Relaxed structures: 4H SiC(11-20) on Cmc21 Ge2ON2(110)

1 cell of SiC(11-20) on 2 of Ge2ON2(110), with [1-100] along [1-10]; the film is strained by +2.7% and +1.5% in the plane and −0.7% along its normal. The learned potential PET-MAD placed the film on the substrate, for up to three pairs of terminations. DFT then relaxed up to 6 Å on each side of the interface, with the rest of the substrate held and the rest of the film rigid, and the same atoms of each slab alone.

The interface (48 C, 32 Ge, 32 N, 16 O and 48 Si atoms), relaxed in r2SCAN+rVV10:
176
Lattice="0 5.4668 0 -10.2182 0 0 0 0 50.4" pbc="T T F"
N -9.483 2.428 7.139
N -4.374 2.428 7.139
Ge -7.857 2.766 7.565
Ge -2.747 2.766 7.565
O -7.139 4.341 7.575
O -2.03 4.341 7.575
N -6.865 1.556 8.413
N -1.756 1.556 8.413
Ge -10.17 1.735 8.644
Ge -5.061 1.735 8.644
Ge -7.645 5.447 8.89
Ge -2.536 5.447 8.89
N -9.438 0.107 9.146
N -4.329 0.107 9.146
O -9.842 2.779 10.06
O -4.733 2.779 10.06
Ge -10.2 4.463 10.397
Ge -5.09 4.463 10.397
N -6.885 4.806 10.416
N -1.776 4.806 10.416
N -9.441 4.809 12.026
N -4.332 4.809 12.026
Ge -7.648 5.132 12.052
Ge -2.538 5.132 12.052
O -7.202 1.32 12.458
O -2.093 1.32 12.458
N -6.886 4.025 13.296
N -1.777 4.025 13.296
Ge -10.202 4.192 13.573
Ge -5.093 4.192 13.573
Ge -7.648 2.423 13.756
Ge -2.538 2.423 13.756
N -9.441 2.591 14.033
N -4.332 2.591 14.033
O -9.757 5.295 14.872
O -4.647 5.295 14.872
Ge -10.202 1.484 15.277
Ge -5.093 1.484 15.277
N -6.886 1.806 15.303
N -1.777 1.806 15.303
N -9.441 1.789 16.915
N -4.332 1.789 16.915
Ge -7.648 2.111 16.941
Ge -2.538 2.111 16.941
O -7.202 3.766 17.347
O -2.093 3.766 17.347
N -6.886 1.004 18.185
N -1.777 1.004 18.185
Ge -10.202 1.171 18.462
Ge -5.093 1.171 18.462
Ge -7.648 4.87 18.645
Ge -2.538 4.87 18.645
N -9.441 5.037 18.922
N -4.332 5.037 18.922
O -9.757 2.275 19.761
O -4.647 2.275 19.761
Ge -10.202 3.93 20.166
Ge -5.093 3.93 20.166
N -6.887 4.226 20.184
N -1.778 4.244 20.171
N -9.431 4.181 21.804
N -4.352 4.311 21.828
Ge -7.637 4.519 21.835
Ge -2.536 4.536 21.802
O -7.22 0.719 22.177
O -2.04 0.68 22.251
N -1.774 3.359 22.941
N -6.881 3.398 23.082
Ge -10.213 3.396 23.244
Ge -5.098 3.626 23.353
Ge -2.548 1.815 23.489
Ge -7.607 1.75 23.568
N -4.373 1.958 23.591
N -9.433 1.818 23.726
O -9.873 4.432 24.651
O -4.616 4.688 24.891
Ge -0.037 0.792 25.01
N -6.852 1.027 25.042
Ge -5.035 1.124 25.093
N -1.775 1.365 25.069
Si -7.488 0.241 26.529
C -4.279 2.136 26.548
Si -5.067 3.902 26.531
C -6.853 4.002 26.545
C -9.4 0.356 26.644
Si -2.341 2.217 26.55
C -1.736 3.921 26.578
Si -10.182 4.103 26.633
C -1.742 1.224 28.037
C -6.851 1.252 28.017
C -9.391 3.07 27.989
Si -7.472 3.072 27.984
C -4.293 4.885 27.97
Si -2.374 4.875 27.995
Si -4.952 1.22 28.076
Si -10.062 1.297 28.099
Si -4.955 3.977 29.549
C -9.414 0.335 29.584
Si -7.489 0.325 29.561
C -4.305 2.169 29.569
Si -2.383 2.17 29.567
Si -10.066 4 29.565
C -6.862 3.976 29.57
C -1.756 3.985 29.58
Si -10.054 1.246 31.106
C -1.747 1.248 31.096
C -6.855 1.251 31.093
Si -4.946 1.256 31.1
C -9.415 3.054 31.08
Si -7.492 3.063 31.089
C -4.309 4.913 31.077
Si -2.388 4.904 31.094
C -9.418 0.315 32.622
Si -7.498 0.326 32.622
C -4.31 2.185 32.623
Si -2.39 2.176 32.623
Si -10.052 3.975 32.622
C -6.856 3.984 32.623
Si -4.943 3.994 32.623
C -1.747 3.984 32.623
Si -10.052 1.242 34.149
C -6.856 1.251 34.15
Si -4.943 1.261 34.15
C -1.747 1.251 34.15
C -9.418 3.048 34.149
Si -7.498 3.059 34.149
Si -2.39 4.909 34.15
C -4.31 4.919 34.15
C -9.418 0.315 35.676
Si -7.498 0.326 35.676
C -4.31 2.185 35.677
Si -2.39 2.176 35.677
Si -10.052 3.975 35.676
C -6.856 3.984 35.677
Si -4.943 3.994 35.677
C -1.747 3.984 35.677
Si -10.052 1.242 37.203
C -6.856 1.251 37.204
Si -4.943 1.261 37.204
C -1.747 1.251 37.204
C -9.418 3.048 37.203
Si -7.498 3.059 37.203
C -4.31 4.919 37.204
Si -2.39 4.909 37.204
C -9.413 0.314 38.73
Si -7.494 0.326 38.732
C -4.306 2.188 38.731
Si -2.387 2.176 38.731
Si -10.048 3.973 38.727
C -6.853 3.986 38.728
Si -4.941 3.993 38.726
C -1.741 3.981 38.726
Si -10.051 1.246 40.239
Si -4.937 1.252 40.239
C -9.419 3.057 40.249
Si -7.5 3.055 40.234
C -4.305 4.908 40.246
Si -2.387 4.912 40.233
C -6.853 1.245 40.263
C -1.75 1.259 40.264
C -9.387 0.29 41.805
Si -7.487 0.314 41.842
C -4.278 2.21 41.804
Si -2.378 2.188 41.843
Si -10.039 3.981 41.817
C -6.829 4 41.807
Si -4.929 3.984 41.815
C -1.719 3.969 41.807
Si -7.595 2.831 43.026
Si -2.487 5.135 43.028
Si -5.053 1.08 43.052
Si -10.166 1.42 43.054
C -9.336 2.981 43.197
C -4.228 4.983 43.197
C -1.688 1.228 43.283
C -6.796 1.269 43.282

The strained slab of 4H SiC(11-20) alone (48 C and 48 Si atoms), relaxed in r2SCAN+rVV10:
96
Lattice="0 5.4668 0 -10.2182 0 0 0 0 30.24" pbc="T T F"
C -6.806 4.02 6.728
C -1.697 3.993 6.727
C -9.337 0.263 6.832
C -4.228 2.281 6.833
Si -5.059 3.854 6.938
Si -10.167 4.157 6.938
Si -7.593 0.131 6.99
Si -2.484 2.416 6.989
Si -10.045 1.264 8.212
C -6.837 1.289 8.227
Si -4.935 1.282 8.213
C -1.73 1.257 8.226
C -9.402 3.044 8.214
Si -7.496 3.075 8.169
Si -2.387 4.937 8.169
C -4.293 4.968 8.213
C -9.431 0.349 9.786
Si -7.511 0.344 9.783
C -4.322 2.197 9.787
Si -2.402 2.202 9.784
Si -10.069 4.006 9.779
C -6.874 3.995 9.762
Si -4.96 4.007 9.779
C -1.765 4.018 9.763
Si -10.063 1.262 11.303
C -6.867 1.275 11.302
Si -4.955 1.283 11.304
C -1.756 1.272 11.302
C -9.429 3.07 11.296
Si -7.508 3.085 11.293
C -4.319 4.942 11.296
Si -2.398 4.929 11.293
C -9.43 0.337 12.829
Si -7.51 0.348 12.829
C -4.322 2.208 12.83
Si -2.402 2.198 12.829
Si -10.064 3.998 12.829
C -6.868 4.007 12.829
Si -4.955 4.017 12.83
C -1.759 4.006 12.83
Si -10.064 1.264 14.356
C -6.868 1.274 14.357
Si -4.955 1.283 14.357
C -1.759 1.273 14.357
C -9.43 3.071 14.356
Si -7.51 3.082 14.356
C -4.322 4.941 14.357
Si -2.402 4.932 14.356
C -9.43 0.337 15.883
Si -7.51 0.348 15.883
C -4.322 2.208 15.884
Si -2.402 2.198 15.884
Si -10.064 3.998 15.883
C -6.868 4.007 15.884
Si -4.955 4.017 15.884
C -1.759 4.006 15.884
Si -10.064 1.264 17.41
C -6.868 1.274 17.411
Si -4.955 1.283 17.411
C -1.759 1.273 17.411
C -9.43 3.071 17.41
Si -7.51 3.082 17.41
C -4.322 4.941 17.411
Si -2.402 4.932 17.41
C -9.425 0.336 18.937
Si -7.506 0.348 18.939
C -4.318 2.21 18.938
Si -2.399 2.198 18.938
Si -10.06 3.996 18.934
C -6.865 4.008 18.935
Si -4.954 4.016 18.933
C -1.753 4.004 18.933
Si -10.063 1.269 20.446
Si -4.949 1.275 20.445
Si -7.512 3.077 20.441
Si -2.399 4.935 20.44
C -6.865 1.267 20.47
C -1.762 1.282 20.471
C -9.431 3.08 20.456
C -4.317 4.93 20.453
C -9.399 0.312 22.012
Si -7.499 0.337 22.048
C -4.29 2.233 22.011
Si -10.051 4.003 22.024
C -6.841 4.022 22.014
Si -4.941 4.006 22.021
C -1.731 3.991 22.014
Si -2.39 2.21 22.05
Si -7.606 2.854 23.232
Si -2.499 5.157 23.234
Si -5.066 1.102 23.259
Si -10.178 1.442 23.261
C -9.348 3.004 23.403
C -4.24 5.005 23.404
C -6.808 1.292 23.488
C -1.7 1.251 23.49
